Relaxed structures from a DFT study of La on Zr's site in a stack of monoclinic ZrO2(010) between TiN(001) electrodes with 5.5 more O per nm²

They can include metastable forms and reference structures, such as a clean host or a free molecule. Learned potentials proposed many of the starting structures, and made any amorphous part.

A periodic cell (LaN60O124Ti60Zr55), relaxed in r2SCAN:
300
Lattice="10.6607 0 0 3.6445 10.1684 0 0.5174 -0.2549 30.6042" pbc="T T T"
Ti 5.832 7.701 0.011
N 11.241 2.268 0.13
Ti 9.875 6.662 0.058
N 6.126 9.85 0.116
N 8.933 0.41 0.205
N 4.845 1.31 0.161
N 7.215 3.036 0.166
N 3.054 3.887 0.202
N 5.41 5.624 0.202
N 11.96 6.4 0.151
N 7.843 7.242 0.239
N 3.682 8.127 0.209
N 10.228 8.94 0.237
N 9.57 4.699 0.258
Ti 11.324 2.153 2.135
N 0.365 0.081 2.225
Ti 8.977 0.494 2.197
N 6.884 0.918 2.203
Ti 4.801 1.344 2.185
N 2.736 1.761 2.205
N 9.262 2.588 2.206
Ti 7.206 3.017 2.222
N 5.121 3.463 2.179
Ti 3.041 3.83 2.225
N 11.657 4.289 2.182
N 7.501 5.142 2.23
N 3.369 6.017 2.196
N 9.903 6.819 2.223
N 5.763 7.719 2.204
Ti 3.686 8.185 2.217
N 12.281 8.534 2.207
N 8.149 9.385 2.175
Ti 6.057 9.884 2.174
Ti 9.585 4.669 2.258
Ti 5.422 5.58 2.264
Ti 11.975 6.413 2.253
Ti 7.837 7.253 2.277
Ti 10.231 8.976 2.267
N 8.951 0.493 4.349
Ti 6.885 0.914 4.345
N 4.809 1.335 4.319
Ti 2.74 1.746 4.334
N 11.34 2.178 4.322
Ti 9.277 2.59 4.342
N 7.202 3.028 4.328
Ti 5.12 3.449 4.33
N 3.058 3.874 4.33
Ti 11.667 4.269 4.31
Ti 7.51 5.136 4.346
N 5.441 5.584 4.34
Ti 3.37 6.007 4.312
N 11.968 6.409 4.336
Ti 9.9 6.825 4.347
Ti 5.752 7.72 4.322
N 3.686 8.13 4.349
N 10.209 8.958 4.348
Ti 8.139 9.396 4.295
N 6.068 9.82 4.324
Ti 0.353 0.088 4.37
N 9.589 4.706 4.35
N 7.826 7.266 4.359
Ti 12.282 8.552 4.361
Ti 4.8 1.3 6.448
N 2.75 1.754 6.444
Ti 7.228 3.017 6.425
N 5.142 3.459 6.445
Ti 9.601 4.668 6.443
Ti 5.429 5.613 6.427
Ti 11.988 6.386 6.427
Ti 7.812 7.299 6.441
Ti 10.175 8.977 6.44
N 8.129 9.386 6.444
N 0.334 0.074 6.498
Ti 8.944 0.531 6.466
N 6.881 0.912 6.483
Ti 11.343 2.195 6.495
N 9.281 2.594 6.477
Ti 3.05 3.879 6.45
N 11.665 4.29 6.49
N 7.52 5.147 6.458
N 3.373 6.005 6.483
N 9.895 6.821 6.484
N 5.747 7.708 6.488
Ti 3.69 8.106 6.453
N 12.272 8.55 6.493
Ti 6.078 9.813 6.492
N 4.859 1.421 8.409
N 3.125 3.853 8.427
N 5.476 5.561 8.417
N 11.96 6.459 8.418
N 5.944 9.83 8.436
N 11.38 2.156 8.469
N 7.221 3.02 8.508
N 9.573 4.673 8.463
N 7.856 7.256 8.51
N 10.176 8.935 8.473
N 8.916 0.544 8.589
Ti 5.161 3.473 8.587
N 3.661 8.109 8.571
Ti 6.883 0.961 8.699
Ti 7.468 5.158 8.732
Ti 9.94 6.711 8.664
Ti 12.24 8.499 8.688
Ti 0.307 0.138 8.761
Ti 5.697 7.726 8.802
Ti 3.334 5.989 8.914
Ti 2.896 1.614 9.026
Ti 11.761 4.229 8.981
Ti 9.309 2.686 9.065
Ti 8.277 9.16 9.093
O 3.717 0.376 10.273
O 2.092 5.156 10.333
O 5.09 3.397 10.515
O 10.656 3.554 10.473
O 7.473 5.051 10.539
O 4.324 6.133 10.548
O 10.146 6.251 10.501
O 6.106 8.124 10.507
O 10.735 0.524 10.618
O 6.777 0.814 10.587
O 2.451 2.5 10.628
O 12.008 8.587 10.558
O 8.907 8.603 10.76
O 8.552 2.504 10.92
Zr 8.779 0.278 11.517
Zr 3.552 4.43 11.563
Zr 9.141 4.645 11.583
Zr 6.415 2.51 11.868
Zr 11.554 2.16 11.967
Zr 10.596 7.598 11.986
Zr 7.839 9.819 12.016
Zr 5.244 7.222 12.121
O 4.913 1.311 12.821
O 9.1 6.288 12.821
O 3.672 6.07 12.896
O 10.063 1.097 12.974
O 2.274 3.561 13.029
O 12.049 8.886 13.024
O 2.196 0.937 13.057
O 7.482 1.119 13.131
O 10.35 3.628 13.087
O 4.999 3.707 13.092
O 7.69 3.703 13.074
O 4.151 8.593 13.112
O 6.734 8.59 13.148
O 9.397 8.83 13.231
O 11.643 6.332 13.267
O 6.403 6.164 13.358
Zr 13.309 7.412 14.074
Zr 3.588 2.301 14.154
Zr 8.935 2.335 14.197
Zr 8.037 7.311 14.229
Zr 6.247 4.539 14.604
Zr 11.572 4.647 14.577
Zr 5.342 9.628 14.563
Zr 10.745 9.7 14.649
O 3.451 0.566 15.246
O 7.936 5.635 15.341
O 2.559 5.685 15.276
O 8.733 0.641 15.373
O 2.14 3.185 15.645
O 4.807 3.178 15.633
O 3.915 8.309 15.625
O 11.921 8.283 15.649
O 7.481 3.164 15.718
O 10.155 3.248 15.65
O 6.583 8.294 15.707
O 9.258 8.3 15.704
O 0.778 0.653 15.931
O 6.091 0.637 16.013
O 5.318 5.659 15.994
O 10.579 5.714 15.994
Zr 3.564 4.602 16.717
Zr 8.902 4.594 16.801
Zr 8.022 9.687 16.777
Zr 13.376 9.673 16.766
Zr 6.173 2.324 17.225
Zr 11.523 2.315 17.182
Zr 5.336 7.395 17.179
Zr 10.634 7.411 17.218
O 3.639 6.313 17.698
O 9.796 1.243 17.893
O 4.435 1.256 17.887
O 8.859 6.348 17.864
O 2.275 3.716 18.227
O 4.202 8.903 18.241
O 11.979 8.885 18.158
O 4.945 3.718 18.323
O 7.607 3.723 18.272
O 10.267 3.676 18.31
O 6.786 8.793 18.257
O 9.395 8.804 18.35
O 1.798 1.257 18.649
O 7.085 1.275 18.704
O 11.427 6.232 18.652
O 6.209 6.349 18.716
Zr 3.503 2.345 19.373
Zr 8.847 2.309 19.369
Zr 7.983 7.414 19.384
La 13.373 7.384 19.455
Zr 6.219 4.611 19.831
Zr 11.511 4.56 19.831
Zr 5.394 9.722 19.829
Zr 10.683 9.696 19.823
O 3.486 0.589 20.498
O 8.804 0.604 20.503
O 7.952 5.67 20.515
O 2.552 5.461 20.608
O 2.125 3.089 20.949
O 4.802 3.211 20.879
O 10.094 3.226 20.872
O 6.628 8.295 20.945
O 9.258 8.292 20.881
O 7.454 3.223 20.978
O 4.058 8.439 21.031
O 11.858 8.415 21.062
O 6.127 0.598 21.308
O 0.756 0.682 21.255
O 5.266 5.698 21.295
O 10.597 5.686 21.316
Zr 3.576 4.555 22.031
Zr 8.884 4.608 22.008
Zr 8.035 9.677 21.986
Zr 13.374 9.745 22.024
Zr 6.186 2.325 22.435
Zr 11.51 2.348 22.432
Zr 10.64 7.413 22.445
Zr 5.334 7.422 22.452
O 4.463 1.227 23.14
O 9.787 1.252 23.212
O 3.602 6.322 23.153
O 8.898 6.335 23.154
O 2.299 3.726 23.521
O 6.75 8.782 23.495
O 12.098 8.816 23.538
O 4.985 3.689 23.585
O 7.645 3.724 23.561
O 10.295 3.744 23.55
O 4.075 8.787 23.59
O 9.415 8.795 23.551
O 1.808 1.237 23.837
O 7.146 1.277 23.902
O 11.614 6.328 23.904
O 6.245 6.306 23.962
Zr 3.517 2.296 24.59
Zr 7.954 7.375 24.611
Zr 13.306 7.385 24.591
Zr 8.877 2.354 24.653
Zr 5.3 9.731 25.029
Zr 10.682 9.719 24.974
Zr 6.268 4.573 25.105
Zr 11.592 4.626 25.073
O 3.331 0.618 25.759
O 7.917 5.727 25.849
O 8.63 0.719 25.907
O 2.612 5.685 25.894
O 4.82 3.134 26.104
O 10.208 3.287 26.07
O 3.827 8.302 26.089
O 9.191 8.289 26.105
O 11.88 8.399 26.125
O 2.177 3.173 26.153
O 6.48 8.347 26.207
O 11.233 0.674 26.334
O 7.519 3.252 26.326
O 5.869 0.541 26.352
O 10.563 5.846 26.423
O 5.193 5.605 26.491
Zr 7.891 9.658 27.208
Zr 13.3 9.687 27.247
Zr 3.591 4.431 27.266
Zr 9.067 4.682 27.272
Zr 6.216 2.119 27.549
Zr 5.11 7.341 27.526
Zr 11.547 2.266 27.632
Zr 10.578 7.642 27.585
O 4.426 1.139 28.393
O 4.192 8.932 28.494
O 10.019 3.32 28.591
O 2.048 3.799 28.645
O 2.076 0.823 28.681
O 7.434 0.956 28.697
O 10.206 0.991 28.716
O 5.298 3.508 28.727
O 3.888 5.995 28.681
O 12.254 8.379 28.658
O 9.14 8.791 28.686
O 7.768 4.847 28.782
O 10.14 6.168 28.833
O 6.567 7.611 28.808
Ti 0.761 -0.104 29.96
Ti 3.367 1.242 30.047
Ti 9.793 2.405 30.255
Ti 7.386 0.76 30.487
Ti 12.295 4.012 30.515
Ti 7.964 4.893 30.534
Ti 12.68 8.298 30.534
Ti 5.529 3.338 30.574
Ti 3.889 5.89 30.569
Ti 8.808 9.012 30.577

A periodic cell (LaN60O124Ti60Zr55), relaxed in HSE06:
300
Lattice="10.6607 0 0 3.6445 10.1684 0 0.5174 -0.2549 30.6042" pbc="T T T"
Ti 4.988 3.641 -0.002
Ti 5.814 7.675 0.049
Ti 9.865 6.653 0.078
N 6.154 9.851 0.122
N 8.913 0.406 0.213
N 4.851 1.308 0.184
N 11.16 2.312 0.16
N 7.202 3.045 0.195
N 3.039 3.905 0.222
N 5.388 5.629 0.215
N 11.949 6.402 0.173
N 3.668 8.118 0.235
N 10.218 8.932 0.248
N 9.543 4.704 0.274
N 7.842 7.239 0.255
N 0.362 0.072 2.24
Ti 8.945 0.508 2.211
N 6.864 0.933 2.208
Ti 4.81 1.348 2.188
N 2.727 1.754 2.217
Ti 11.281 2.165 2.156
N 9.234 2.607 2.22
Ti 7.212 3.018 2.248
N 5.105 3.466 2.189
N 11.637 4.302 2.178
N 7.488 5.145 2.243
N 3.348 6.034 2.197
N 9.898 6.812 2.235
N 5.742 7.731 2.213
Ti 3.669 8.225 2.204
N 12.277 8.532 2.212
N 8.13 9.392 2.18
Ti 6.064 9.912 2.179
Ti 2.995 3.809 2.258
Ti 9.597 4.657 2.291
Ti 5.377 5.584 2.307
Ti 11.972 6.409 2.278
Ti 7.835 7.247 2.317
Ti 10.21 8.987 2.299
N 8.936 0.494 4.34
N 4.793 1.338 4.325
Ti 2.718 1.76 4.345
N 11.332 2.173 4.321
N 7.178 3.037 4.332
Ti 5.088 3.492 4.326
N 3.051 3.87 4.334
Ti 11.671 4.237 4.313
Ti 7.47 5.175 4.342
Ti 3.384 5.983 4.304
N 11.951 6.414 4.338
Ti 9.864 6.861 4.345
Ti 5.76 7.693 4.314
Ti 8.155 9.363 4.301
N 6.054 9.822 4.326
Ti 0.316 0.12 4.375
Ti 6.89 0.893 4.354
Ti 9.268 2.557 4.353
N 9.57 4.713 4.352
N 5.432 5.592 4.354
N 7.813 7.272 4.373
N 3.67 8.132 4.354
Ti 12.244 8.593 4.36
N 10.198 8.96 4.359
Ti 8.911 0.542 6.436
N 2.742 1.746 6.421
Ti 7.23 3.033 6.401
N 5.134 3.468 6.434
Ti 3.021 3.879 6.422
Ti 9.613 4.667 6.407
Ti 5.394 5.629 6.402
Ti 11.993 6.37 6.403
Ti 7.807 7.294 6.429
Ti 10.152 8.969 6.426
N 0.311 0.077 6.474
N 6.86 0.926 6.492
Ti 4.794 1.296 6.467
Ti 11.312 2.212 6.456
N 9.258 2.604 6.481
N 11.652 4.291 6.497
N 7.514 5.137 6.457
N 3.358 6.014 6.477
N 9.896 6.806 6.473
N 5.727 7.721 6.496
Ti 3.677 8.093 6.456
N 12.27 8.544 6.489
N 8.112 9.394 6.454
Ti 6.081 9.81 6.514
N 4.844 1.489 8.389
N 11.348 2.161 8.444
N 3.115 3.839 8.401
N 9.577 4.675 8.447
N 5.448 5.583 8.416
N 11.961 6.447 8.415
N 5.866 9.874 8.423
N 7.2 3.03 8.493
N 7.875 7.229 8.504
N 3.646 8.095 8.541
N 10.188 8.902 8.461
N 8.891 0.562 8.566
Ti 5.12 3.504 8.574
Ti 0.269 0.203 8.733
Ti 6.899 1.029 8.682
Ti 7.461 5.143 8.712
Ti 9.969 6.629 8.664
Ti 12.23 8.483 8.675
Ti 5.642 7.701 8.783
Ti 11.759 4.194 8.947
Ti 3.32 5.967 8.91
Ti 2.92 1.551 9.031
Ti 9.296 2.703 9.038
Ti 8.358 9.043 9.092
O 3.797 0.266 10.202
O 2.116 5.066 10.312
O 5.079 3.434 10.515
O 10.652 3.539 10.455
O 7.508 5.052 10.507
O 10.182 6.221 10.507
O 6.08 8.09 10.468
O 12.006 8.601 10.537
O 10.693 0.534 10.594
O 6.764 0.836 10.568
O 2.441 2.359 10.61
O 4.275 6.171 10.566
O 8.961 8.539 10.767
O 8.532 2.521 10.905
Zr 8.757 0.296 11.495
Zr 3.574 4.479 11.596
Zr 9.152 4.634 11.573
Zr 6.411 2.522 11.852
Zr 11.549 2.151 11.953
Zr 10.623 7.577 11.986
Zr 7.909 9.796 11.981
Zr 5.256 7.247 12.123
O 4.882 1.32 12.774
O 9.126 6.286 12.82
O 10.032 1.122 12.934
O 3.714 6.083 12.926
O 2.291 3.564 13.008
O 12.06 8.88 13.015
O 2.147 0.974 13.123
O 7.468 1.126 13.124
O 10.36 3.63 13.086
O 5.014 3.701 13.098
O 7.692 3.701 13.065
O 4.18 8.589 13.146
O 6.765 8.616 13.119
O 9.424 8.824 13.224
O 11.68 6.33 13.273
O 6.422 6.184 13.351
Zr 3.586 2.297 14.146
Zr 13.324 7.417 14.092
Zr 8.934 2.338 14.184
Zr 8.05 7.31 14.216
Zr 6.256 4.552 14.598
Zr 11.584 4.647 14.576
Zr 5.368 9.637 14.58
Zr 10.766 9.701 14.643
O 3.47 0.573 15.255
O 7.939 5.647 15.343
O 2.559 5.693 15.293
O 8.747 0.642 15.361
O 2.143 3.197 15.639
O 4.81 3.188 15.631
O 10.156 3.25 15.644
O 3.924 8.318 15.645
O 11.934 8.296 15.647
O 7.482 3.181 15.713
O 6.599 8.3 15.702
O 9.272 8.304 15.697
O 0.788 0.649 15.945
O 6.107 0.634 16.009
O 5.317 5.667 15.978
O 10.58 5.711 15.986
Zr 3.582 4.607 16.712
Zr 8.914 4.598 16.793
Zr 8.048 9.687 16.773
Zr 13.39 9.683 16.768
Zr 6.184 2.32 17.221
Zr 11.535 2.314 17.183
Zr 5.352 7.391 17.18
Zr 10.648 7.403 17.218
O 3.691 6.29 17.73
O 4.466 1.246 17.896
O 9.821 1.239 17.902
O 8.895 6.338 17.878
O 2.297 3.703 18.225
O 4.223 8.887 18.248
O 12 8.872 18.157
O 4.967 3.701 18.325
O 7.627 3.712 18.269
O 10.284 3.666 18.306
O 6.811 8.782 18.253
O 9.419 8.789 18.348
O 1.823 1.253 18.641
O 11.464 6.221 18.634
O 7.114 1.27 18.69
O 6.251 6.339 18.698
Zr 3.513 2.337 19.369
Zr 8.856 2.306 19.362
Zr 7.995 7.409 19.38
La 13.385 7.381 19.453
Zr 6.228 4.617 19.832
Zr 11.519 4.565 19.832
Zr 5.408 9.726 19.829
Zr 10.697 9.703 19.821
O 3.481 0.594 20.508
O 8.801 0.61 20.511
O 7.938 5.678 20.532
O 2.519 5.485 20.653
O 2.124 3.101 20.939
O 4.799 3.226 20.882
O 10.095 3.237 20.868
O 6.633 8.308 20.944
O 9.262 8.304 20.878
O 7.45 3.234 20.98
O 4.063 8.446 21.035
O 11.862 8.425 21.06
O 0.755 0.685 21.247
O 6.118 0.606 21.293
O 5.248 5.711 21.274
O 10.575 5.693 21.296
Zr 3.581 4.562 22.029
Zr 8.889 4.606 22.002
Zr 8.048 9.68 21.983
Zr 13.387 9.75 22.02
Zr 6.187 2.321 22.437
Zr 11.521 2.342 22.428
Zr 10.651 7.407 22.436
Zr 5.34 7.422 22.452
O 4.479 1.225 23.147
O 9.808 1.251 23.21
O 3.631 6.316 23.17
O 8.926 6.324 23.162
O 2.309 3.714 23.517
O 10.308 3.731 23.544
O 6.773 8.762 23.498
O 9.44 8.784 23.54
O 12.122 8.802 23.536
O 4.995 3.676 23.591
O 7.653 3.712 23.565
O 4.098 8.779 23.597
O 1.822 1.232 23.835
O 7.168 1.263 23.882
O 6.271 6.296 23.949
O 11.632 6.325 23.897
Zr 3.517 2.293 24.588
Zr 8.881 2.345 24.641
Zr 7.971 7.353 24.598
Zr 13.32 7.377 24.59
Zr 5.321 9.731 25.037
Zr 10.711 9.712 24.963
Zr 6.266 4.58 25.11
Zr 11.584 4.63 25.073
O 3.342 0.617 25.754
O 8.649 0.708 25.888
O 2.598 5.685 25.894
O 7.911 5.721 25.851
O 4.798 3.147 26.116
O 10.19 3.29 26.065
O 3.84 8.298 26.093
O 9.224 8.278 26.085
O 11.895 8.399 26.129
O 2.161 3.185 26.156
O 6.498 8.354 26.231
O 5.896 0.542 26.339
O 11.256 0.665 26.345
O 7.499 3.252 26.335
O 10.554 5.829 26.436
O 5.184 5.612 26.492
Zr 7.951 9.636 27.16
Zr 13.319 9.677 27.231
Zr 3.573 4.451 27.271
Zr 9.056 4.671 27.277
Zr 5.111 7.336 27.547
Zr 6.184 2.129 27.551
Zr 11.546 2.274 27.635
Zr 10.598 7.631 27.596
O 4.424 1.069 28.4
O 4.199 8.949 28.503
O 10.035 3.334 28.595
O 2.037 0.895 28.744
O 7.388 1.011 28.729
O 10.185 0.993 28.699
O 2.048 3.803 28.654
O 3.888 5.996 28.689
O 12.252 8.402 28.665
O 9.135 8.751 28.675
O 5.274 3.478 28.751
O 7.805 4.843 28.816
O 10.181 6.182 28.858
O 6.525 7.567 28.855
Ti 0.695 -0.042 29.916
Ti 3.423 1.176 30.048
Ti 9.784 2.503 30.28
Ti 7.37 0.811 30.501
Ti 12.317 4.011 30.526
Ti 7.941 4.917 30.57
Ti 3.874 5.901 30.592
Ti 12.639 8.312 30.555
Ti 8.813 8.947 30.58
